Relaxed point defects in ZnTiO3 (R3c)

Each is one defect in a periodic cell, named by the atoms that it adds and removes. Nearby atoms may have rearranged, and its site needn't be the most stable one. Unless it was free, the lattice is the bulk crystal's, which may come from another functional.

Sb in place of one Ti atom (O114SbTi37Zn38, charge -1), loosely relaxed in r2SCAN:
190
Lattice="7.6239 10.2706 4.584 12.7066 -1.4672 -4.584 -5.0826 11.7378 -4.584" pbc="T T T"
O 8.369 8.796 -7.657
O 5.973 10.361 -7.656
O 8.529 11.656 -7.654
Zn 5.044 8.75 -6.862
Zn 10.229 8.798 -6.866
Zn 7.597 13.266 -6.862
Ti 10.162 5.866 -6.143
Ti 2.54 10.274 -6.143
Sb 7.624 10.271 -6.126
Ti 10.168 14.671 -6.143
O 12.055 2.976 -5.261
O 9.179 4.539 -5.262
O 6.706 5.649 -5.264
O 11.804 5.664 -5.27
O 4.365 7.333 -5.251
O 9.522 7.373 -5.257
O 11.798 8.917 -5.251
O 1.544 8.954 -5.269
O -0.909 10.082 -5.262
O 4.166 10.075 -5.258
O 1.884 11.791 -5.262
O 12.086 11.787 -5.263
O 4.081 13.377 -5.264
O 9.185 13.363 -5.257
O 11.81 14.482 -5.263
O 6.71 14.561 -5.251
O 9.525 16.194 -5.269
O 11.727 17.755 -5.261
O 6.498 8.739 -5.223
O 9.513 10.061 -5.223
O 6.86 12.01 -5.221
Zn 10.167 2.93 -4.574
Zn 2.511 7.338 -4.568
Zn 7.646 7.275 -4.558
Zn 12.72 7.309 -4.568
Zn -0.005 11.738 -4.574
Zn 5.017 11.749 -4.558
Zn 10.208 11.787 -4.558
Zn 12.709 16.142 -4.574
Zn 7.641 16.165 -4.568
Ti 10.135 0.016 -3.873
Ti 7.618 4.393 -3.855
Ti 12.706 4.406 -3.857
Ti 0.003 8.801 -3.857
Ti -2.513 13.223 -3.873
Ti 2.536 13.214 -3.855
Ti 12.715 13.204 -3.855
Ti 10.161 17.605 -3.857
Ti 15.248 17.572 -3.873
Ti 5.104 8.783 -3.84
Ti 10.171 8.832 -3.841
Ti 7.594 13.196 -3.839
O 8.504 -0.186 -2.979
O 5.74 1.516 -2.971
O 10.8 1.532 -2.976
O 3.527 3.075 -2.98
O 8.601 3.085 -2.973
O 13.7 3.091 -2.975
O 5.982 4.207 -2.972
O 11.064 4.221 -2.981
O 3.185 5.895 -2.96
O 8.272 5.917 -2.976
O 13.372 5.913 -2.977
O 0.976 7.472 -2.976
O 11.183 7.472 -2.977
O -1.633 8.6 -2.975
O 3.42 8.588 -2.977
O 8.52 8.616 -2.98
O 13.633 8.615 -2.959
O 0.665 10.317 -2.981
O 5.741 10.323 -2.979
O 15.904 10.321 -2.98
O -1.532 11.89 -2.976
O 3.53 11.887 -2.976
O 8.609 11.875 -2.979
O 13.697 11.881 -2.972
O 0.913 13.018 -2.972
O 11.071 13.009 -2.975
O 16.148 13.017 -2.971
O -1.872 14.737 -2.979
O 3.193 14.725 -2.972
O 13.358 14.709 -2.973
O 8.269 14.753 -2.977
O 0.984 16.28 -2.971
O 6.054 16.303 -2.959
O 11.144 16.274 -2.981
O 16.24 16.261 -2.979
O 3.441 17.417 -2.98
O 8.524 17.427 -2.977
O 13.604 17.391 -2.976
O 10.805 19.122 -2.975
O 6.046 7.468 -2.906
O 10.84 10.306 -2.907
O 5.985 13.04 -2.905
Zn 7.624 1.476 -2.285
Zn 0.003 5.861 -2.287
Zn 5.068 5.853 -2.277
Zn 10.167 5.885 -2.298
Zn 15.253 5.876 -2.286
Zn 2.555 10.261 -2.298
Zn 7.623 10.271 -2.273
Zn 12.726 10.267 -2.276
Zn 0.007 14.668 -2.284
Zn 5.075 14.693 -2.276
Zn 10.15 14.666 -2.297
Zn 15.24 14.668 -2.284
Zn 7.615 19.075 -2.287
Ti 0.007 2.935 -1.561
Ti 5.083 2.938 -1.568
Ti 10.171 2.952 -1.553
Ti 2.548 7.343 -1.568
Ti 7.614 7.338 -1.556
Ti 12.697 7.339 -1.567
Ti 17.784 7.341 -1.562
Ti 0.012 11.724 -1.553
Ti 5.088 11.745 -1.555
Ti 10.168 11.728 -1.556
Ti 15.244 11.736 -1.568
Ti 2.544 16.136 -1.568
Ti 7.626 16.13 -1.568
Ti 12.688 16.135 -1.553
Ti 5.079 20.534 -1.561
O 1.893 0.052 -0.697
O 4.106 1.612 -0.694
O 1.659 2.762 -0.717
O 6.715 2.751 -0.678
O 4.431 4.452 -0.684
O 9.5 4.47 -0.69
O 1.55 6.016 -0.687
O 6.645 6.013 -0.666
O 11.721 6.02 -0.677
O 4.177 7.139 -0.675
O 14.346 7.138 -0.687
O 9.263 7.154 -0.687
O 1.895 8.849 -0.677
O 6.972 8.854 -0.674
O 12.061 8.852 -0.674
O 17.11 8.859 -0.717
O 4.106 10.41 -0.686
O 9.177 10.414 -0.674
O 14.261 10.414 -0.683
O 19.34 10.416 -0.697
O 1.662 11.547 -0.69
O 6.723 11.544 -0.674
O 11.802 11.551 -0.666
O 16.883 11.553 -0.694
O 4.426 13.248 -0.665
O 9.504 13.248 -0.686
O 14.592 13.243 -0.678
O 1.567 14.818 -0.678
O 6.635 14.822 -0.674
O 11.71 14.796 -0.69
O 4.182 15.946 -0.684
O 9.257 15.944 -0.677
O 1.885 17.647 -0.694
O 6.977 17.659 -0.686
O 4.104 19.19 -0.717
O 1.64 20.342 -0.698
Zn 2.539 4.414 0
Zn 7.623 4.406 0.003
Zn 5.082 8.797 0.001
Zn 10.171 8.806 0.001
Zn 15.238 8.795 0
Zn 2.546 13.203 0.003
Zn 7.619 13.208 0.001
Zn 12.703 13.201 0.003
Zn 5.095 17.602 0
Ti 5.083 5.869 0.736
Ti 10.163 5.874 0.726
Ti 2.546 10.269 0.727
Ti 7.623 10.271 0.736
Ti 12.705 10.272 0.736
Ti 5.082 14.671 0.736
Ti 10.16 14.668 0.727
O 3.448 5.683 1.614
O 5.737 7.384 1.607
O 10.819 7.395 1.599
O 3.536 8.942 1.599
O 8.61 8.95 1.609
O 13.685 8.948 1.614
O 5.987 10.078 1.609
O 11.067 10.08 1.608
O 8.276 11.785 1.609
O 6.067 13.348 1.608
O 8.517 14.476 1.6
O 5.739 16.181 1.614
Zn 7.624 7.338 2.285
Zn 5.084 11.736 2.286
Zn 10.163 11.737 2.286
Zn 7.624 10.268 4.543

Li in place of one Zn atom (LiO48Ti16Zn15, charge +3), loosely relaxed in r2SCAN:
80
Lattice="-5.0826 -8.8034 0 -10.1652 0 0 -5.0826 -2.9345 -9.1681" pbc="T T T"
Zn -7.613 -7.239 -9.154
Zn -12.724 -7.341 -9.107
Li -5.206 -3.151 -8.809
Ti -17.856 -10.175 -8.395
Ti -10.197 -5.853 -8.404
Ti -15.268 -5.837 -8.422
Ti -12.883 -10.292 -8.323
O -12.069 -8.776 -7.593
O -11.792 -2.769 -7.624
O -6.678 -2.746 -7.551
O -14.453 -10.411 -7.457
O -9.316 -10.438 -7.548
O -17.172 -8.73 -7.495
O -14.254 -7.17 -7.534
O -9.2 -7.137 -7.508
O -6.734 -6.07 -7.512
O -11.824 -6.044 -7.515
O -14.641 -4.368 -7.492
O -9.531 -4.299 -7.546
Zn -12.741 -4.37 -6.952
Zn -10.21 -8.77 -6.896
Zn -15.297 -8.706 -6.877
Zn -7.615 -4.391 -6.89
Ti -10.172 -2.986 -6.158
Ti -5.101 -2.891 -6.15
Ti -12.747 -7.324 -6.118
Ti -7.668 -7.34 -6.127
O -8.646 -8.642 -5.253
O -11.102 -7.54 -5.266
O -11.187 -4.288 -5.277
O -6.133 -4.224 -5.256
O -13.633 -3.148 -5.269
O -15.988 -10.266 -5.212
O -10.841 -10.221 -5.233
O -13.748 -8.658 -5.23
O -16.158 -7.547 -5.206
O -13.4 -5.865 -5.156
O -8.274 -5.824 -5.189
O -8.585 -3.142 -5.227
Zn -15.312 -5.835 -4.853
Zn -12.734 -10.278 -4.646
Zn -10.177 -5.903 -4.575
Zn -2.653 -1.475 -4.575
Ti -15.344 -8.995 -3.96
Ti -10.2 -8.805 -3.87
Ti -12.625 -4.349 -3.911
Ti -7.619 -4.469 -3.839
O -11.83 -9.035 -2.972
O -9.58 -7.268 -2.975
O -11.679 -5.642 -2.965
O -4.181 -4.516 -2.966
O -12.069 -2.864 -2.957
O -9.188 -1.395 -3.008
O -4.069 -1.257 -2.971
O -6.715 -8.949 -2.914
O -6.554 -5.794 -2.905
O -9.211 -4.6 -2.909
O -6.943 -2.921 -2.935
O -14.484 -7.45 -2.685
Zn -7.711 -7.33 -2.389
Zn -12.44 -7.297 -2.327
Zn -5.044 -2.794 -2.267
Zn -10.198 -2.966 -2.234
Ti -4.92 -5.581 -1.704
Ti -7.631 -1.629 -1.694
Ti -10.118 -5.853 -1.518
Ti -2.493 -1.429 -1.515
O -14.821 -8.136 -1.401
O -13.6 -8.626 -0.811
O -11.171 -7.185 -0.682
O -8.43 -6.112 -0.691
O -13.6 -5.962 -0.654
O -8.62 -2.782 -0.658
O -3.582 -2.724 -0.669
O -6.072 -1.627 -0.669
O -8.229 -8.678 -0.638
O -10.797 -4.383 -0.635
O -5.742 -4.356 -0.627
O -11.1 -1.717 -0.622
Zn -10.212 -8.812 -0.047

Li in place of one Zn atom (LiO48Ti16Zn15, charge +2, atomic moments summing to 0.9 μB), loosely relaxed in r2SCAN:
80
Lattice="-5.0826 -8.8034 0 -10.1652 0 0 -5.0826 -2.9345 -9.1681" pbc="T T T"
O -19.198 -11.123 -8.75
Ti -17.465 -10.088 -8.533
Ti -12.68 -10.252 -8.437
Ti -10.176 -5.889 -8.444
Ti -15.233 -5.823 -8.447
O -14.335 -10.467 -7.565
O -9.147 -10.459 -7.56
O -14.234 -7.173 -7.571
O -9.166 -7.204 -7.565
O -6.726 -6.056 -7.553
O -9.523 -4.357 -7.571
O -11.709 -2.749 -7.612
O -12.051 -8.752 -7.544
O -17.007 -8.682 -7.503
O -11.799 -6.058 -7.543
O -14.59 -4.386 -7.492
O -6.614 -2.779 -7.542
Zn -7.647 -4.394 -6.962
Zn -12.673 -4.363 -6.922
Zn -15.133 -8.785 -6.825
Zn -10.227 -8.691 -6.776
Ti -12.735 -7.284 -6.17
Ti -10.139 -2.919 -6.158
Ti -7.573 -7.331 -6.133
Ti -5.148 -3.041 -6.126
O -10.784 -10.222 -5.321
O -8.607 -8.675 -5.312
O -8.304 -5.82 -5.251
O -11.162 -4.239 -5.316
O -13.621 -3.118 -5.298
O -8.504 -3.125 -5.261
O -15.868 -10.224 -5.238
O -13.703 -8.634 -5.248
O -16.152 -7.512 -5.198
O -11.096 -7.54 -5.248
O -13.357 -5.825 -5.244
O -6.086 -4.312 -5.245
Zn -12.684 -10.242 -4.79
Zn -10.213 -5.874 -4.651
Zn -17.776 -10.275 -4.621
Zn -15.218 -5.89 -4.514
Ti -7.656 -4.529 -3.91
Ti -12.701 -4.37 -3.903
Ti -15.238 -8.825 -3.816
Ti -10.137 -8.817 -3.848
O -11.82 -9.029 -2.962
O -6.707 -9.009 -2.959
O -9.491 -7.31 -2.991
O -11.655 -5.69 -3.038
O -6.626 -5.747 -2.975
O -4.143 -4.657 -2.985
O -6.865 -2.973 -3.003
O -12.059 -2.881 -3.001
O -4.097 -1.338 -2.99
O -14.547 -7.337 -2.882
O -9.247 -4.569 -2.949
O -9.139 -1.309 -2.898
Zn -12.624 -7.29 -2.565
Zn -7.612 -7.352 -2.264
Zn -4.963 -3.012 -2.293
Zn -10.19 -2.914 -2.272
Ti -7.49 -1.748 -1.819
Ti -10.114 -5.814 -1.621
Ti -2.53 -1.479 -1.589
Ti -5.056 -5.913 -1.506
O -11.163 -7.268 -0.785
O -8.227 -8.767 -0.675
O -6.113 -7.147 -0.67
O -8.543 -6.062 -0.681
O -10.815 -4.41 -0.668
O -5.726 -4.357 -0.683
O -8.596 -2.761 -0.695
O -3.575 -2.775 -0.707
O -11.11 -1.781 -0.692
O -6.043 -1.631 -0.672
O -13.543 -6.041 -0.637
Li -0.522 -0.104 -0.061
Zn -7.627 -4.402 -0.002
Zn -2.537 -4.308 -0.016
Zn -5.018 -0.058 -0.033

Li in place of one Zn atom (LiO114Ti38Zn37, charge -1), relaxed in r2SCAN:
190
Lattice="7.6239 10.2706 4.584 12.7066 -1.4672 -4.584 -5.0826 11.7378 -4.584" pbc="T T T"
Li 7.622 10.266 -9.105
O 8.282 8.848 -7.517
O 6.064 10.412 -7.517
O 8.527 11.552 -7.516
Zn 5.084 8.8 -6.863
Zn 10.168 8.807 -6.863
Zn 7.62 13.206 -6.863
Ti 7.624 10.27 -6.16
Ti 10.158 5.87 -6.146
Ti 2.546 10.275 -6.146
Ti 10.167 14.664 -6.147
O 12.054 2.987 -5.259
O 9.181 4.544 -5.263
O 6.724 5.682 -5.263
O 11.804 5.679 -5.266
O 4.429 7.382 -5.257
O 9.516 7.381 -5.251
O 1.559 8.947 -5.265
O 6.635 8.949 -5.25
O 11.724 8.947 -5.257
O -0.898 10.076 -5.26
O 4.176 10.078 -5.252
O 9.264 10.075 -5.25
O 1.887 11.785 -5.263
O 12.049 11.785 -5.262
O 4.101 13.345 -5.263
O 9.181 13.353 -5.252
O 6.721 14.482 -5.257
O 11.806 14.482 -5.264
O 9.512 16.185 -5.265
O 11.717 17.749 -5.26
O 6.974 11.788 -5.249
Zn 10.166 2.925 -4.577
Zn 2.541 7.337 -4.575
Zn 7.625 7.342 -4.576
Zn 12.706 7.334 -4.576
Zn -0.008 11.742 -4.577
Zn 5.088 11.734 -4.576
Zn 10.16 11.735 -4.576
Zn 7.626 16.139 -4.576
Zn 12.715 16.144 -4.577
Ti 7.625 4.403 -3.851
Ti 12.703 4.403 -3.85
Ti 2.541 13.203 -3.851
Ti 12.704 13.206 -3.851
Ti 10.165 17.603 -3.85
Ti 10.215 -0.03 -3.847
Ti 0.002 8.805 -3.85
Ti 5.086 8.803 -3.847
Ti 10.163 8.806 -3.846
Ti -2.594 13.175 -3.848
Ti 7.622 13.201 -3.846
Ti 15.248 17.665 -3.848
O 8.533 -0.204 -2.973
O 5.742 1.516 -2.975
O 10.818 1.52 -2.965
O 3.529 3.078 -2.97
O 8.61 3.079 -2.97
O 13.686 3.081 -2.967
O 5.989 4.215 -2.976
O 11.068 4.214 -2.968
O 3.196 5.917 -2.969
O 8.279 5.918 -2.97
O 13.364 5.918 -2.97
O 0.986 7.476 -2.97
O 6.069 7.48 -2.965
O 11.152 7.482 -2.968
O -1.633 8.615 -2.967
O 3.445 8.611 -2.968
O 8.527 8.613 -2.963
O 13.608 8.613 -2.969
O 0.657 10.316 -2.968
O 5.737 10.317 -2.963
O 10.819 10.319 -2.965
O 15.901 10.32 -2.97
O -1.55 11.88 -2.965
O 3.528 11.88 -2.97
O 8.608 11.881 -2.963
O 13.686 11.883 -2.976
O 0.903 13.014 -2.97
O 5.985 13.014 -2.965
O 11.066 13.014 -2.97
O 16.147 13.018 -2.975
O -1.902 14.721 -2.973
O 3.197 14.714 -2.975
O 8.276 14.72 -2.968
O 13.36 14.72 -2.97
O 0.984 16.278 -2.976
O 6.068 16.283 -2.969
O 11.148 16.282 -2.968
O 16.242 16.295 -2.973
O 3.443 17.415 -2.971
O 8.524 17.418 -2.97
O 13.605 17.412 -2.965
O 10.819 19.115 -2.967
Zn 7.635 1.454 -2.299
Zn -0.002 5.861 -2.279
Zn 5.084 5.868 -2.284
Zn 10.167 5.872 -2.282
Zn 15.256 5.871 -2.279
Zn 2.543 10.268 -2.282
Zn 7.624 10.271 -2.277
Zn 12.707 10.273 -2.284
Zn -0.018 14.67 -2.3
Zn 5.081 14.672 -2.284
Zn 10.162 14.673 -2.282
Zn 15.255 14.689 -2.299
Zn 7.618 19.08 -2.279
Ti 5.088 2.932 -1.555
Ti 10.167 2.932 -1.557
Ti 2.541 7.333 -1.556
Ti 7.624 7.336 -1.553
Ti 12.708 7.337 -1.556
Ti -0.003 11.737 -1.557
Ti 5.083 11.736 -1.553
Ti 10.164 11.737 -1.553
Ti 15.247 11.743 -1.555
Ti 2.537 16.135 -1.555
Ti 7.622 16.14 -1.556
Ti 12.707 16.141 -1.557
Ti -0.022 2.901 -1.53
Ti 17.828 7.333 -1.53
Ti 5.065 20.576 -1.53
O 1.917 0.059 -0.659
O 4.114 1.623 -0.677
O 1.636 2.74 -0.671
O 6.731 2.741 -0.681
O 9.514 4.449 -0.68
O 4.433 4.452 -0.682
O 1.562 6.009 -0.675
O 6.643 6.011 -0.678
O 11.725 6.014 -0.678
O 4.182 7.146 -0.679
O 9.264 7.146 -0.677
O 14.346 7.151 -0.675
O 1.888 8.848 -0.678
O 6.969 8.849 -0.672
O 17.14 8.849 -0.671
O 12.052 8.851 -0.678
O 4.099 10.413 -0.676
O 9.183 10.414 -0.672
O 14.258 10.416 -0.682
O 19.32 10.434 -0.66
O 1.639 11.545 -0.681
O 6.721 11.549 -0.673
O 11.804 11.55 -0.678
O 16.869 11.555 -0.677
O 4.427 13.25 -0.678
O 9.511 13.252 -0.676
O 14.592 13.261 -0.681
O 1.551 14.809 -0.681
O 6.64 14.814 -0.678
O 11.721 14.817 -0.681
O 4.182 15.943 -0.683
O 9.261 15.95 -0.678
O 1.89 17.635 -0.677
O 6.966 17.651 -0.674
O 4.098 19.222 -0.671
O 1.635 20.319 -0.66
Zn 2.544 4.389 0.009
Zn 7.628 4.399 0.008
Zn 5.081 8.802 0.023
Zn 10.168 8.802 0.023
Zn 15.258 8.812 0.009
Zn 2.538 13.203 0.008
Zn 7.624 13.207 0.022
Zn 12.707 13.209 0.008
Zn 5.071 17.611 0.009
Ti 5.083 5.868 0.735
Ti 10.167 5.873 0.74
Ti 2.544 10.266 0.74
Ti 7.624 10.27 0.747
Ti 12.706 10.272 0.735
Ti 5.081 14.671 0.735
Ti 10.16 14.671 0.74
O 3.446 5.678 1.612
O 5.741 7.379 1.614
O 10.82 7.38 1.613
O 3.524 8.948 1.612
O 8.612 8.949 1.62
O 13.691 8.949 1.613
O 5.986 10.076 1.62
O 11.07 10.086 1.614
O 8.275 11.786 1.62
O 6.062 13.347 1.614
O 8.529 14.483 1.612
O 5.736 16.185 1.613
Zn 7.629 7.336 2.32
Zn 5.08 11.733 2.321
Zn 10.163 11.743 2.321

Li in place of one Zn atom (LiO114Ti38Zn37, charge +1), loosely relaxed in r2SCAN:
190
Lattice="7.6239 10.2706 4.584 12.7066 -1.4672 -4.584 -5.0826 11.7378 -4.584" pbc="T T T"
O 8.175 11.814 -8.125
O 8.252 8.889 -7.567
O 5.994 10.363 -7.456
Zn 5.013 8.743 -6.867
Zn 10.139 8.819 -6.885
Zn 7.565 13.289 -6.819
Ti 10.157 14.664 -6.163
Ti 10.145 5.871 -6.148
Ti 7.508 10.17 -6.143
Ti 2.53 10.255 -6.137
O 12.073 2.965 -5.256
O 9.184 4.533 -5.259
O 6.719 5.66 -5.265
O 11.794 5.677 -5.276
O 4.419 7.371 -5.262
O 9.497 7.383 -5.268
O 1.547 8.935 -5.269
O 11.691 8.955 -5.29
O -0.897 10.069 -5.273
O 9.22 10.112 -5.342
O 1.895 11.783 -5.269
O 6.976 11.785 -5.32
O 12.038 11.79 -5.272
O 4.085 13.346 -5.251
O 9.153 13.329 -5.31
O 6.7 14.491 -5.258
O 11.792 14.473 -5.28
O 9.511 16.18 -5.271
O 11.727 17.761 -5.261
O 6.629 8.898 -5.215
O 4.163 10.061 -5.246
O 12.302 0.143 -4.694
Zn 10.174 2.913 -4.576
Zn 2.523 7.328 -4.589
Zn 12.678 7.345 -4.589
Zn 0.021 11.714 -4.594
Zn 5.083 11.731 -4.593
Zn 10.143 11.728 -4.61
Zn 7.619 16.138 -4.578
Zn 12.703 16.13 -4.585
Zn 7.63 7.294 -4.541
Ti -2.453 13.208 -4.064
Ti 7.638 4.395 -3.857
Ti -0.025 8.803 -3.861
Ti 10.151 8.809 -3.871
Ti 7.61 13.191 -3.856
Ti 12.705 13.191 -3.851
Ti 10.15 17.588 -3.866
Ti 15.241 17.627 -3.851
Ti 10.178 -0.045 -3.778
Ti 12.692 4.419 -3.849
Ti 5.051 8.794 -3.825
Ti 2.535 13.201 -3.844
O 8.531 -0.205 -2.959
O 5.743 1.513 -2.986
O 10.764 1.527 -2.95
O 3.547 3.075 -3.003
O 8.596 3.073 -2.965
O 13.684 3.115 -2.971
O 5.987 4.212 -2.98
O 11.058 4.213 -2.973
O 3.195 5.913 -2.977
O 8.275 5.913 -2.969
O 13.359 5.93 -2.977
O 0.987 7.494 -2.984
O 6.057 7.478 -2.956
O 11.135 7.495 -2.985
O -1.653 8.614 -2.973
O 3.422 8.616 -2.96
O 8.52 8.616 -2.976
O 13.59 8.613 -2.983
O 0.619 10.331 -2.987
O 5.726 10.312 -2.977
O 10.805 10.322 -2.998
O 15.857 10.32 -2.998
O -1.644 11.932 -2.984
O 3.511 11.878 -2.963
O 8.599 11.877 -2.983
O 13.692 11.885 -2.956
O 0.873 13.012 -2.992
O 5.974 12.999 -2.983
O 11.057 13.013 -2.983
O 16.168 12.996 -2.959
O -1.949 14.703 -3.007
O 3.186 14.709 -2.962
O 8.267 14.703 -2.979
O 13.355 14.71 -2.972
O 0.977 16.276 -2.967
O 6.061 16.27 -2.961
O 11.149 16.281 -2.977
O 16.235 16.281 -2.975
O 3.447 17.405 -2.957
O 8.521 17.401 -2.974
O 13.61 17.403 -2.961
O 10.789 19.124 -2.994
Zn 7.621 1.455 -2.283
Zn -0.002 5.911 -2.294
Zn 5.083 5.875 -2.283
Zn 10.168 5.88 -2.285
Zn 15.254 5.876 -2.288
Zn 2.509 10.277 -2.288
Zn 7.618 10.27 -2.289
Zn 12.701 10.274 -2.299
Zn -0.043 14.67 -2.302
Zn 5.075 14.657 -2.276
Zn 10.155 14.669 -2.306
Zn 15.251 14.666 -2.303
Zn 7.625 19.065 -2.295
Ti 10.135 2.941 -1.551
Ti 0.133 3.03 -1.614
Ti 5.121 2.969 -1.599
Ti 2.535 7.341 -1.56
Ti 12.71 7.332 -1.565
Ti -0.019 11.748 -1.571
Ti 5.071 11.725 -1.561
Ti 10.171 11.731 -1.577
Ti 15.283 11.722 -1.55
Ti 7.609 16.122 -1.555
Ti 12.713 16.131 -1.567
Ti 5.083 20.541 -1.569
Ti 7.625 7.338 -1.548
Ti 17.848 7.314 -1.544
Ti 2.541 16.121 -1.538
O 1.783 2.835 -0.829
O 1.955 0.068 -0.742
O 4.136 1.607 -0.698
O 6.723 2.748 -0.686
O 4.455 4.453 -0.691
O 9.5 4.457 -0.673
O 1.546 6.028 -0.687
O 6.643 6.017 -0.668
O 11.72 6.013 -0.684
O 4.168 7.143 -0.679
O 9.262 7.147 -0.678
O 14.353 7.153 -0.69
O 1.868 8.854 -0.684
O 6.965 8.851 -0.669
O 12.066 8.855 -0.697
O 17.261 8.914 -0.691
O 4.087 10.407 -0.678
O 9.183 10.418 -0.678
O 14.308 10.396 -0.673
O 1.61 11.546 -0.695
O 6.713 11.529 -0.687
O 11.814 11.537 -0.702
O 16.972 11.497 -0.702
O 4.438 13.233 -0.657
O 9.516 13.24 -0.677
O 14.619 13.234 -0.68
O 1.548 14.799 -0.677
O 6.648 14.784 -0.653
O 11.722 14.805 -0.688
O 4.182 15.913 -0.662
O 9.259 15.934 -0.689
O 1.892 17.626 -0.66
O 6.96 17.632 -0.675
O 4.106 19.224 -0.666
O 1.647 20.273 -0.68
Zn 7.621 4.403 0.026
Zn 2.567 4.453 0.023
Zn 5.07 8.799 0.008
Zn 10.179 8.802 -0.011
Zn 15.31 8.787 -0.016
Zn 2.534 13.193 -0.002
Zn 7.634 13.165 -0.02
Zn 12.725 13.188 -0.026
Zn 5.063 17.59 -0.002
Li 2.676 21.769 -0.012
Ti 5.095 5.87 0.736
Ti 10.165 5.863 0.742
Ti 2.515 10.242 0.721
Ti 7.627 10.249 0.732
Ti 12.737 10.252 0.719
Ti 10.203 14.679 0.701
Ti 5.104 14.638 0.76
O 3.447 5.678 1.605
O 5.741 7.391 1.608
O 10.824 7.376 1.606
O 8.611 8.94 1.609
O 13.695 8.943 1.615
O 3.525 8.964 1.622
O 5.996 10.091 1.63
O 11.084 10.062 1.576
O 8.255 11.791 1.624
O 8.528 14.501 1.61
O 5.738 16.164 1.618
O 6.078 13.293 1.709
Zn 5.004 11.707 2.211
Zn 10.177 11.717 2.166
Zn 7.636 7.322 2.311

Rh in place of one Ti atom (O48RhTi15Zn16, charge -1), loosely relaxed in r2SCAN:
80
Lattice="-5.0826 -8.8034 0 -10.1652 0 0 -5.0826 -2.9345 -9.1681" pbc="T T T"
Ti -17.779 -10.266 -8.445
Ti -12.717 -10.259 -8.446
Ti -15.257 -5.884 -8.446
Ti -10.169 -5.869 -8.421
O -14.357 -10.46 -7.563
O -9.239 -10.419 -7.552
O -12.063 -8.75 -7.563
O -17.131 -8.747 -7.56
O -14.258 -7.202 -7.565
O -6.723 -6.07 -7.566
O -14.571 -4.394 -7.557
O -11.711 -2.786 -7.568
O -6.683 -2.793 -7.559
O -9.189 -7.2 -7.549
O -11.808 -6.047 -7.548
O -9.501 -4.359 -7.547
Zn -15.249 -8.804 -6.873
Zn -10.19 -8.809 -6.83
Zn -12.703 -4.378 -6.831
Zn -7.608 -4.42 -6.833
Rh -5.079 -2.934 -6.282
Ti -12.71 -7.332 -6.14
Ti -7.631 -7.344 -6.141
Ti -10.161 -2.938 -6.142
O -15.899 -10.221 -5.261
O -13.697 -8.66 -5.264
O -16.146 -7.531 -5.268
O -11.076 -7.505 -5.263
O -8.288 -5.839 -5.259
O -11.132 -4.259 -5.261
O -10.836 -10.135 -5.232
O -8.593 -8.652 -5.244
O -13.361 -5.838 -5.244
O -6.136 -4.313 -5.234
O -13.528 -3.156 -5.229
O -8.539 -3.115 -5.25
Zn -17.801 -10.278 -4.612
Zn -12.696 -10.276 -4.612
Zn -15.25 -5.856 -4.613
Zn -10.164 -5.867 -4.542
Ti -15.252 -8.802 -3.851
Ti -10.191 -8.848 -3.867
Ti -12.739 -4.359 -3.867
Ti -7.574 -4.395 -3.87
O -6.72 -8.994 -2.967
O -14.597 -7.291 -2.967
O -9.524 -7.292 -2.972
O -11.716 -5.712 -2.975
O -9.254 -4.599 -2.976
O -4.185 -4.596 -2.951
O -6.97 -2.881 -2.953
O -9.18 -1.32 -2.969
O -4.093 -1.324 -2.954
O -11.814 -8.985 -2.942
O -6.638 -5.737 -2.945
O -12.043 -2.882 -2.942
Zn -12.701 -7.312 -2.305
Zn -7.648 -7.342 -2.304
Zn -10.149 -2.951 -2.308
Zn -5.083 -2.935 -2.291
Ti -10.168 -5.873 -1.593
Ti -5.094 -5.872 -1.563
Ti -7.624 -1.463 -1.561
Ti -2.54 -1.478 -1.561
O -13.365 -8.759 -0.669
O -8.274 -8.758 -0.678
O -11.15 -7.189 -0.681
O -6.065 -7.196 -0.669
O -13.609 -6.066 -0.683
O -8.526 -6.063 -0.689
O -10.814 -4.356 -0.682
O -5.738 -4.356 -0.669
O -8.611 -2.79 -0.681
O -3.528 -2.794 -0.671
O -11.065 -1.654 -0.676
O -5.984 -1.659 -0.674
Zn -15.248 -8.805 -0.018
Zn -10.162 -8.801 -0.002
Zn -12.706 -4.408 -0.002
Zn -7.631 -4.403 0.001
